Relaxed structures: Fm-3m ScAs(100) on Pa-3 RuS2(100)

2 cells of ScAs(100) on 1 of RuS2(100), with [010] along [010]; the film is strained by +2.7% and +2.7% in the plane and −0.9% along its normal. The learned potential PET-MAD placed the film on the substrate, for up to three pairs of terminations. DFT then relaxed up to 6 Å on each side of the interface, with the rest of the substrate held and the rest of the film rigid, and the same atoms of each slab alone.

The interface (10 As, 16 Ru, 32 S and 10 Sc atoms), relaxed in r2SCAN+rVV10:
68
Lattice="5.6178 0 0 0 5.6178 0 0 0 48" pbc="T T F"
S 4.988 0.564 7.057
S 3.441 3.375 7.061
Ru 5.586 2.696 7.759
Ru 2.845 5.503 7.761
S 2.179 2.099 8.264
S 0.631 4.908 8.265
S 4.995 2.156 9.829
S 3.435 4.965 9.832
Ru 2.824 2.804 10.472
Ru 5.607 5.613 10.472
S 2.17 0.631 11.113
S 0.641 3.44 11.111
S 4.989 0.629 12.655
S 3.438 3.438 12.655
Ru 2.809 0 13.284
Ru 0 2.809 13.284
S 2.18 2.18 13.913
S 0.629 4.989 13.913
S 4.989 2.18 15.464
S 3.438 4.989 15.464
Ru 0 0 16.093
Ru 2.809 2.809 16.093
S 2.18 0.629 16.722
S 0.629 3.438 16.722
S 4.989 0.629 18.273
S 3.438 3.438 18.273
Ru 2.809 0 18.902
Ru 0 2.809 18.902
S 2.18 2.18 19.53
S 0.629 4.989 19.53
S 4.989 2.18 21.082
S 3.438 4.989 21.082
Ru 0 0 21.711
Ru 2.809 2.809 21.711
S 2.18 0.629 22.339
S 0.629 3.438 22.339
S 4.984 0.633 23.882
S 3.443 3.442 23.882
Ru 5.614 2.805 24.516
Ru 2.813 5.615 24.516
S 2.187 2.181 25.151
S 0.623 4.989 25.151
S 4.967 2.147 26.709
S 3.462 4.955 26.708
Ru 2.782 2.764 27.3
Ru 0.029 5.573 27.3
S 2.163 0.622 27.836
S 0.648 3.431 27.836
As 5.575 0.731 30.009
As 2.857 3.54 30.009
Sc 2.86 0.776 30.229
Sc 5.572 3.585 30.23
Sc 0.008 0.661 32.801
Sc 2.806 3.47 32.801
As 2.803 0.652 32.868
As 0.012 3.461 32.869
As 0.003 0.643 35.542
Sc 2.812 0.643 35.542
Sc 0.003 3.452 35.542
As 2.812 3.452 35.542
As 2.809 0.644 38.233
As 0 3.453 38.233
Sc 0.004 0.646 38.26
Sc 2.813 3.455 38.26
Sc 2.809 0.65 40.845
Sc 0 3.458 40.845
As 0.002 0.647 41.018
As 2.811 3.456 41.018

The strained slab of Fm-3m ScAs(100) alone (10 As and 10 Sc atoms), relaxed in r2SCAN+rVV10:
20
Lattice="5.6178 0 0 0 5.6178 0 0 0 24" pbc="T T F"
As 0.009 0.666 6.524
As 2.818 3.475 6.525
Sc 2.817 0.669 6.698
Sc 0.007 3.479 6.698
Sc 0.009 0.664 9.28
As 2.817 0.664 9.31
As 0.008 3.473 9.311
Sc 2.816 3.473 9.278
As 0.011 0.663 12
Sc 2.82 0.663 12
Sc 0.011 3.472 12
As 2.82 3.472 12
Sc 0.012 0.666 14.717
As 2.818 0.664 14.69
As 0.009 3.473 14.69
Sc 2.821 3.475 14.717
Sc 2.817 0.67 17.302
Sc 0.008 3.478 17.302
As 0.011 0.667 17.475
As 2.82 3.475 17.475
